Relaxed structures: F-43m BAs(110) on F-43m ZnSe(110)

4 cells of BAs(110) on 3 of ZnSe(110), with [1-10] along [1-1-2]; the film is strained by +2.3% and +2.3% in the plane and −0.5% along its normal. The learned potential PET-MAD placed the film on the substrate, for up to three pairs of terminations. DFT then relaxed up to 6 Å on each side of the interface, with the rest of the substrate held and the rest of the film rigid, and the same atoms of each slab alone.

The interface (56 As, 56 B, 30 Se and 30 Zn atoms), relaxed in r2SCAN+rVV10:
172
Lattice="3.9914 5.6447 0 -7.9828 5.6447 0 0 0 56" pbc="T T F"
Se -3.995 4.356 7.037
Se -0.003 4.356 7.037
Se -3.995 10.001 7.037
Zn -2 3.236 7.67
Zn 1.991 3.236 7.67
Zn -2 8.88 7.67
Zn -3.991 5.633 9.106
Zn 0.001 5.633 9.106
Zn -3.991 11.277 9.106
Se -5.988 7.052 9.207
Se -1.996 7.052 9.207
Se 1.995 7.052 9.207
Zn -1.994 2.833 11.206
Zn 1.997 2.833 11.206
Se -3.991 4.252 11.162
Se 0 4.252 11.162
Zn -1.994 8.478 11.206
Se -3.991 9.897 11.162
Zn 0 0 13.176
Se -1.996 1.411 13.176
Zn -3.991 5.645 13.176
Zn 0 5.645 13.176
Se -5.987 7.056 13.176
Se -1.996 7.056 13.176
Zn -1.996 2.822 15.171
Zn 1.996 2.822 15.171
Se -3.991 4.234 15.171
Se 0 4.234 15.171
Zn -1.996 8.467 15.171
Se -3.991 9.878 15.171
Zn 0 0 17.167
Se -1.996 1.411 17.167
Zn -3.991 5.645 17.167
Zn 0 5.645 17.167
Se -5.987 7.056 17.167
Se -1.996 7.056 17.167
Zn -1.996 2.822 19.163
Zn 1.996 2.822 19.163
Se -3.991 4.234 19.163
Se 0 4.234 19.163
Zn -1.996 8.467 19.163
Se -3.991 9.878 19.163
Zn 0.025 0.047 21.127
Zn -3.955 5.727 21.063
Se 1.961 6.985 21.127
Zn -0.041 5.591 21.213
Se -5.947 7.088 21.155
Se -1.98 7.114 21.211
Se -3.93 4.208 22.939
Zn -2.073 2.691 23.146
Se 0.019 3.971 23.083
Zn -2.024 8.695 23.139
Zn -5.79 8.473 23.181
Se -3.993 10.112 23.235
Se -1.981 7.03 24.9
Zn -3.756 5.35 25.02
Se -5.532 6.917 25.025
Se 1.434 6.94 25.134
Zn 3.617 5.882 25.228
Zn -0.15 4.8 25.313
As -3.186 4.143 26.997
As 2.612 4.092 27.011
B -5.488 7.631 27.014
B 0.762 7.702 26.982
B -1.196 4.812 27.093
As 0.543 1.294 27.234
As -1.18 6.893 27.15
B -3.582 10.573 27.537
As -4.31 6.91 28.611
B -4.244 4.813 28.678
As 1.661 6.941 28.731
B -2.332 7.646 28.691
As -2.226 9.713 28.702
As -0.306 4.124 28.775
B 1.659 4.836 28.75
B -0.414 2.041 28.857
As 0.687 1.292 30.424
As -3.307 4.119 30.398
As 2.688 4.112 30.392
B -1.325 4.832 30.424
As -1.329 6.93 30.402
B -5.298 7.64 30.354
B 0.645 7.653 30.397
B -3.313 10.474 30.397
B -0.325 2.002 32.079
As -0.316 4.114 32.078
B -4.316 4.825 32.079
B 1.671 4.825 32.079
As -4.307 6.937 32.078
As 1.68 6.937 32.078
B -2.32 7.647 32.079
As -2.312 9.759 32.078
As 0.682 1.292 33.76
As -3.309 4.114 33.76
As 2.678 4.114 33.76
B -1.323 4.825 33.761
As -1.314 6.937 33.76
B -5.314 7.647 33.761
B 0.673 7.647 33.761
B -3.318 10.47 33.761
B -0.325 2.002 35.442
As -0.316 4.114 35.442
B -4.316 4.825 35.442
B 1.671 4.825 35.442
As -4.307 6.937 35.442
As 1.68 6.937 35.442
B -2.32 7.647 35.442
As -2.312 9.759 35.442
As 0.682 1.292 37.123
As -3.309 4.114 37.123
As 2.678 4.114 37.123
B -1.323 4.825 37.124
As -1.314 6.937 37.123
B -5.314 7.647 37.124
B 0.673 7.647 37.124
B -3.318 10.47 37.124
B -0.325 2.002 38.806
As -0.316 4.114 38.805
B -4.316 4.825 38.806
B 1.671 4.825 38.806
As -4.307 6.937 38.805
As 1.68 6.937 38.805
B -2.32 7.647 38.806
As -2.312 9.759 38.805
As 0.682 1.292 40.486
As -3.309 4.114 40.486
As 2.678 4.114 40.486
B -1.323 4.825 40.487
As -1.314 6.937 40.486
B -5.314 7.647 40.487
B 0.673 7.647 40.487
B -3.318 10.47 40.487
B -0.325 2.002 42.169
As -0.316 4.114 42.168
B -4.316 4.825 42.169
B 1.671 4.825 42.169
As -4.307 6.937 42.168
As 1.68 6.937 42.168
B -2.32 7.647 42.169
As -2.312 9.759 42.168
As 0.682 1.292 43.85
As -3.309 4.114 43.85
As 2.678 4.114 43.85
As -1.314 6.937 43.85
B -1.323 4.825 43.85
B -5.314 7.647 43.85
B 0.673 7.647 43.85
B -3.318 10.47 43.85
B -0.33 2.011 45.519
As -0.321 4.123 45.526
B -4.321 4.833 45.519
B 1.666 4.833 45.519
As -4.313 6.946 45.526
As 1.675 6.946 45.526
B -2.325 7.655 45.519
As -2.317 9.768 45.526
As 0.718 1.272 47.215
As -3.274 4.095 47.215
As 2.714 4.094 47.215
B -1.321 4.828 47.215
As -1.278 6.917 47.215
B -5.312 7.651 47.215
B 0.675 7.651 47.215
B -3.316 10.473 47.215
B -0.537 2.155 48.488
B -4.528 4.977 48.488
B 1.459 4.977 48.488
B -2.533 7.799 48.488
As -0.348 4.141 48.99
As -4.34 6.963 48.99
As 1.647 6.963 48.99
As -2.344 9.785 48.99

The strained slab of F-43m BAs(110) alone (56 As and 56 B atoms), relaxed in r2SCAN+rVV10:
112
Lattice="3.9914 5.6447 0 -7.9828 5.6447 0 0 0 35.84" pbc="T T F"
As 0.639 1.331 6.878
As -3.352 4.152 6.879
As 2.635 4.153 6.878
As -1.357 6.975 6.878
B -1.543 4.991 7.4
B -5.535 7.814 7.402
B 0.452 7.813 7.401
B -3.538 10.635 7.4
B -0.321 2.01 8.67
As -0.283 4.099 8.671
B -4.312 4.832 8.67
B 1.675 4.832 8.67
As -4.274 6.921 8.671
As 1.713 6.922 8.671
B -2.317 7.654 8.67
As -2.278 9.744 8.671
As 0.681 1.302 10.348
As -3.31 4.124 10.348
As 2.676 4.124 10.348
As -1.315 6.947 10.348
B -1.328 4.839 10.361
B -5.319 7.661 10.361
B 0.668 7.661 10.361
B -3.324 10.484 10.361
B -0.323 2.01 12.035
As -0.315 4.122 12.034
B -4.315 4.832 12.035
B 1.672 4.832 12.035
As -4.306 6.944 12.034
As 1.681 6.944 12.034
B -2.319 7.655 12.035
As -2.31 9.766 12.034
As 0.683 1.299 13.716
As -3.308 4.122 13.716
As 2.679 4.122 13.716
B -1.321 4.832 13.716
As -1.312 6.944 13.716
B -5.313 7.655 13.716
B 0.674 7.655 13.716
B -3.317 10.477 13.716
B -0.323 2.01 15.398
As -0.315 4.122 15.397
B -4.315 4.832 15.398
B 1.672 4.832 15.398
As -4.306 6.944 15.397
As 1.681 6.944 15.397
B -2.319 7.655 15.398
As -2.31 9.766 15.397
As 0.683 1.299 17.079
As -3.308 4.122 17.079
As 2.679 4.122 17.079
B -1.321 4.832 17.079
As -1.312 6.944 17.079
B -5.313 7.655 17.079
B 0.674 7.655 17.079
B -3.317 10.477 17.079
B -0.323 2.01 18.761
As -0.315 4.122 18.761
B -4.315 4.832 18.761
B 1.672 4.832 18.761
As -4.306 6.944 18.761
As 1.681 6.944 18.761
B -2.319 7.655 18.761
As -2.31 9.766 18.761
As 0.683 1.299 20.442
As -3.308 4.122 20.442
As 2.679 4.122 20.442
B -1.321 4.832 20.443
As -1.312 6.944 20.442
B -5.313 7.655 20.443
B 0.674 7.655 20.443
B -3.317 10.477 20.443
B -0.323 2.01 22.124
As -0.315 4.122 22.124
B -4.315 4.832 22.124
B 1.672 4.832 22.124
As -4.306 6.944 22.124
As 1.681 6.944 22.124
B -2.319 7.655 22.124
As -2.31 9.766 22.124
As 0.683 1.299 23.805
As -3.308 4.122 23.805
As 2.679 4.122 23.805
B -1.321 4.832 23.806
As -1.312 6.944 23.805
B -5.313 7.655 23.806
B 0.674 7.655 23.806
B -3.317 10.477 23.806
B -0.329 2.018 25.475
As -0.32 4.131 25.482
B -4.32 4.84 25.475
B 1.667 4.84 25.475
As -4.311 6.953 25.482
As 1.676 6.953 25.482
B -2.324 7.663 25.475
As -2.316 9.775 25.482
As 0.719 1.279 27.17
As -3.272 4.102 27.17
As 2.715 4.102 27.17
B -1.319 4.835 27.17
As -1.277 6.924 27.17
B -5.311 7.658 27.17
B 0.676 7.658 27.17
B -3.315 10.48 27.17
B -0.536 2.162 28.443
B -4.527 4.984 28.443
B 1.46 4.984 28.443
B -2.531 7.807 28.443
As -0.347 4.148 28.945
As -4.338 6.97 28.945
As 1.649 6.97 28.945
As -2.343 9.793 28.945
